Relaxed surfaces of In3Li3Sn5 (P-43m)

Miller indices refer to the conventional cell with roughly a = 6.7 Å. A slab's termination, or an adsorbate's site, needn't be the most stable one. Unless it was free, the lattice is the bulk crystal's, which may come from another functional.

A (111) slab (9 In, 9 Li and 15 Sn atoms), relaxed in r2SCAN+rVV10 with the first 11 atoms held:
33
Lattice="9.4115 0 0 4.7058 8.1506 0 0 0 23.9456" pbc="T T F"
Li 4.706 0 11.012
Li 2.353 4.075 11.012
Li 7.059 4.075 11.012
Sn 2.287 1.32 11.946
Sn 7.125 1.32 11.946
Sn 4.706 5.51 11.946
Sn 9.412 5.434 12.054
Sn 4.706 2.717 12.933
In 9.412 2.717 12.933
In 7.059 6.792 12.933
In 11.764 6.792 12.933
Li 9.412 2.544 7.625
Li 6.909 6.879 7.625
Li 11.914 6.879 7.625
Sn 7.082 4.089 7.853
Sn 11.741 4.089 7.853
Sn 9.412 8.123 7.853
Sn 0 0 9.097
In 2.524 1.457 9.066
In 6.887 1.457 9.066
In 4.706 5.236 9.066
Sn 9.412 5.434 9.176
Li 2.322 1.341 14.777
Li 7.09 1.341 14.777
Li 4.706 5.469 14.777
Sn 9.412 2.556 15.895
Sn 6.92 6.872 15.895
Sn 11.903 6.872 15.895
Sn 4.706 2.717 15.98
In 7.153 4.13 16.278
In 11.67 4.13 16.278
In 9.412 8.042 16.278
Sn 0 0 17.337

A (111) slab (18 In, 18 Li and 30 Sn atoms), relaxed in r2SCAN+rVV10 with the first 28 atoms held:
66
Lattice="9.4115 0 0 0 16.3012 0 0 0 25.8667" pbc="T T F"
Li 4.706 0 11.012
Li 2.353 4.075 11.012
Li 7.059 4.075 11.012
Li 0 8.151 11.012
Li 2.353 12.226 11.012
Li 7.059 12.226 11.012
Sn 0 2.641 11.946
Sn 2.419 6.83 11.946
Sn 6.993 6.83 11.946
Sn 4.706 10.791 11.946
Sn 2.287 14.981 11.946
Sn 7.125 14.981 11.946
Sn 4.706 2.717 12.054
Sn 0 10.867 12.054
In 2.353 1.358 12.933
In 7.059 1.358 12.933
Sn 0 5.434 12.933
In 4.706 5.434 12.933
In 2.353 9.509 12.933
In 7.059 9.509 12.933
In 0 13.584 12.933
Sn 4.706 13.584 12.933
Li 0 2.717 14.854
Li 2.353 6.792 14.854
Li 7.059 6.792 14.854
Li 4.706 10.867 14.854
Li 2.353 14.943 14.854
Li 7.059 14.943 14.854
Li 2.223 1.411 7.681
Li 7.15 1.404 7.667
Li 2.384 9.558 7.69
Sn 7.134 12.217 7.842
Sn 2.445 4.211 7.911
Sn 6.924 4.2 7.898
Sn 9.291 8.279 7.924
Sn 2.219 12.344 7.901
Sn 4.7 0.063 7.964
In 9.39 3.051 9.009
In 2.161 6.817 9.036
In 7.118 6.804 9.045
In 4.688 11.196 9.017
In 6.945 14.843 9.018
In 2.432 14.934 9.039
Sn 9.368 0.12 9.15
Sn 4.688 2.772 9.169
Sn 4.67 8.295 9.153
Sn 9.384 10.931 9.172
Sn 2.27 1.36 15.913
Sn 7.087 1.377 15.909
Sn 4.622 5.474 15.876
Sn 2.459 9.429 15.925
Sn 7.002 9.485 15.896
Sn 0.024 13.642 15.914
Sn 0.116 5.368 16.04
Sn 4.683 13.624 16.088
In 6.981 4.147 16.546
In 9.396 8.195 16.473
In 7.109 12.204 16.535
In 2.306 12.126 16.621
In 4.709 0.122 16.695
In 2.531 3.958 17.188
Sn 4.805 8.13 17.209
Sn 9.329 16.282 17.171
Li 2.355 14.983 17.743
Li 0.038 2.772 17.801
Li 2.412 6.734 17.811

A (110) slab (9 In, 9 Li and 15 Sn atoms), relaxed in r2SCAN+rVV10 with the first 11 atoms held:
33
Lattice="6.6549 0 0 0 9.4115 0 0 0 26.1704" pbc="T T F"
Li 0 2.353 11.942
In 3.327 2.353 11.942
Sn 1.71 4.706 11.876
Li 0 7.059 11.942
In 3.327 7.059 11.942
Sn 1.71 0 12.008
In 0 0 14.295
Sn 4.945 2.287 14.295
Sn 0 4.706 14.295
Li 3.327 4.706 14.295
Sn 4.945 7.125 14.295
Sn 1.524 4.706 6.777
Sn 1.453 0 7.095
Li 6.498 2.396 7.091
Li 6.498 7.016 7.091
In 2.874 2.427 7.738
In 2.874 6.985 7.738
In 0.213 4.706 9.421
Li 3.319 0 9.52
Sn 6.621 0 9.624
Sn 5.008 2.468 9.59
Sn 5.008 6.943 9.59
Sn 1.828 0 16.507
Li 6.627 2.302 16.721
In 3.412 2.38 16.737
Sn 1.678 4.706 16.74
In 3.412 7.031 16.737
Li 6.627 7.109 16.721
Sn 6.455 0 18.569
In 6.068 4.706 18.55
Li 3.032 0 19.214
Sn 4.839 2.255 19.313
Sn 4.839 7.156 19.313

A (221) slab (15 In, 15 Li and 25 Sn atoms), relaxed in r2SCAN+rVV10 with the first 19 atoms held:
55
Lattice="9.4115 0 0 4.7058 14.1173 0 0 0 25.4316" pbc="T T F"
Sn 2.287 3.093 11.036
Sn 7.125 3.093 11.036
Sn 4.706 4.706 11.607
In 9.412 4.706 11.607
Li 7.059 11.764 11.607
Li 11.764 11.764 11.607
Sn 4.706 13.399 12.115
Sn 9.412 13.355 12.239
In 2.353 0.784 12.716
In 7.059 0.784 12.716
Li 4.706 7.843 12.716
Sn 7.125 9.368 13.255
Sn 11.698 9.368 13.255
Li 2.353 3.921 13.825
Li 7.059 3.921 13.825
Sn 4.706 10.98 13.825
In 9.412 10.98 13.825
Sn 9.412 5.556 14.333
Sn 4.706 5.512 14.457
Li 7.022 13.073 6.915
Li 11.801 13.073 6.915
Sn 9.412 0.657 7.318
Sn 4.706 0.483 7.568
Li 9.412 9.439 8.538
In 2.282 1.607 8.617
In 7.13 1.607 8.617
Sn 7.003 10.896 8.65
Sn 11.82 10.896 8.65
In 4.706 12.559 9.315
Sn 9.412 12.395 9.506
Li 2.204 5.663 9.614
Li 7.208 5.663 9.614
Sn 4.706 6.936 9.685
Li 4.706 1.499 10.393
Sn 9.412 7.306 10.519
In 6.876 8.695 10.458
In 11.947 8.695 10.458
Li 4.706 14.09 14.832
In 7.095 7.075 14.987
In 11.728 7.075 14.987
Sn 2.258 1.612 15.577
Sn 7.154 1.612 15.577
In 4.706 2.961 15.689
Li 7.075 9.947 16.076
Li 11.748 9.947 16.076
Sn 9.412 3.282 16.246
Sn 9.412 11.74 16.685
In 7.036 13.183 16.724
In 11.787 13.183 16.724
Sn 4.706 11.62 16.799
In 4.706 8.877 17.724
Li 9.412 5.681 17.772
Sn 9.412 9.132 17.798
Sn 7.124 7.425 17.912
Sn 11.699 7.425 17.912

A (211) slab (12 In, 12 Li and 20 Sn atoms), relaxed in r2SCAN+rVV10 with the first 16 atoms held:
44
Lattice="9.4115 0 0 0 11.5267 0 0 0 25.2456" pbc="T T F"
Li 4.706 1.921 11.283
Sn 0 7.684 11.283
In 4.706 7.684 11.283
Sn 0 10.647 11.283
Sn 4.706 10.539 11.36
In 2.353 0 12.642
In 7.059 0 12.642
Sn 2.287 2.855 12.604
Sn 7.125 2.855 12.604
Li 2.353 5.763 12.642
Li 7.059 5.763 12.642
In 0 3.842 14
Sn 4.706 3.842 14
Sn 4.706 6.805 14
Li 0 9.606 14
Sn 0 6.697 14.076
Sn 2.488 9.108 7.404
Sn 6.923 9.108 7.404
Li 2.323 0.875 7.97
Li 7.089 0.875 7.97
Sn 4.706 2.566 8.054
In 0 10.615 8.35
Sn 4.706 10.914 8.531
Sn 0 2.087 9.227
Li 0 5.237 9.181
Sn 2.401 6.838 9.658
Sn 7.011 6.838 9.658
In 2.522 3.609 9.752
In 6.89 3.609 9.752
Li 2.362 9.617 10.257
Li 7.05 9.617 10.257
Li 2.216 1.989 15.407
Li 7.195 1.989 15.407
In 2.349 7.654 15.436
In 7.062 7.654 15.436
Sn 2.252 10.593 15.502
Sn 7.16 10.593 15.502
In 4.706 0.319 16.208
In 2.195 4.901 16.812
In 7.216 4.901 16.812
Li 4.706 6.272 16.814
Sn 0 3.09 16.895
Sn 4.706 3.209 16.882
Sn 0 0.055 17.204

A (110) slab (18 In, 18 Li and 30 Sn atoms), relaxed in r2SCAN+rVV10:
66
Lattice="9.4115 0 0 0 13.3099 0 0 0 28.5893" pbc="T T F"
Sn 4.706 11.789 6.899
Li 2.353 0.14 7.125
Li 7.058 0.14 7.125
Sn 0 11.794 7.235
In 2.456 10.419 7.859
In 6.956 10.419 7.859
Li 0 3.418 9.063
In 4.706 0.017 9.441
Sn 2.351 1.776 9.411
Sn 7.061 1.776 9.411
Sn 0 6.315 9.438
Sn 2.236 8.152 9.536
Sn 7.175 8.152 9.536
Li 0 10.037 9.634
Sn 0 13.305 9.735
In 4.706 6.945 10.007
Li 2.349 0.001 11.757
Li 7.062 0.001 11.757
Sn 4.706 11.573 11.777
In 2.35 3.203 11.858
In 7.062 3.203 11.858
Sn 4.706 4.859 11.926
In 2.371 9.874 11.91
In 7.041 9.874 11.91
Sn 0 4.811 12.003
Li 2.239 6.563 11.995
Li 7.173 6.563 11.995
Sn 0 11.496 12.119
Li 4.706 9.965 14.208
Sn 4.706 13.202 14.238
Sn 2.321 1.63 14.27
Sn 7.09 1.63 14.27
In 0 6.607 14.261
Sn 2.321 8.285 14.319
Sn 7.09 8.285 14.319
In 0 13.262 14.329
Li 4.706 3.31 14.382
Sn 4.706 6.547 14.351
Sn 0 4.841 16.471
Sn 0 11.466 16.586
Li 2.239 13.218 16.594
Li 7.173 13.218 16.594
In 2.371 3.219 16.679
In 7.041 3.219 16.679
In 2.35 9.858 16.731
In 7.062 9.858 16.731
Sn 4.706 11.514 16.663
Sn 4.706 4.918 16.813
Li 2.349 6.656 16.832
Li 7.062 6.656 16.832
In 4.706 0.29 18.582
Sn 0 6.65 18.854
Li 0 3.382 18.955
Sn 2.236 1.497 19.054
Sn 7.175 1.497 19.054
In 4.706 6.672 19.148
Sn 2.351 8.431 19.178
Sn 7.061 8.431 19.178
Sn 0 12.969 19.151
Li 0 10.073 19.526
In 2.456 3.764 20.73
In 6.956 3.764 20.73
Sn 0 5.14 21.355
Li 2.353 6.795 21.464
Li 7.058 6.795 21.464
Sn 4.706 5.134 21.691
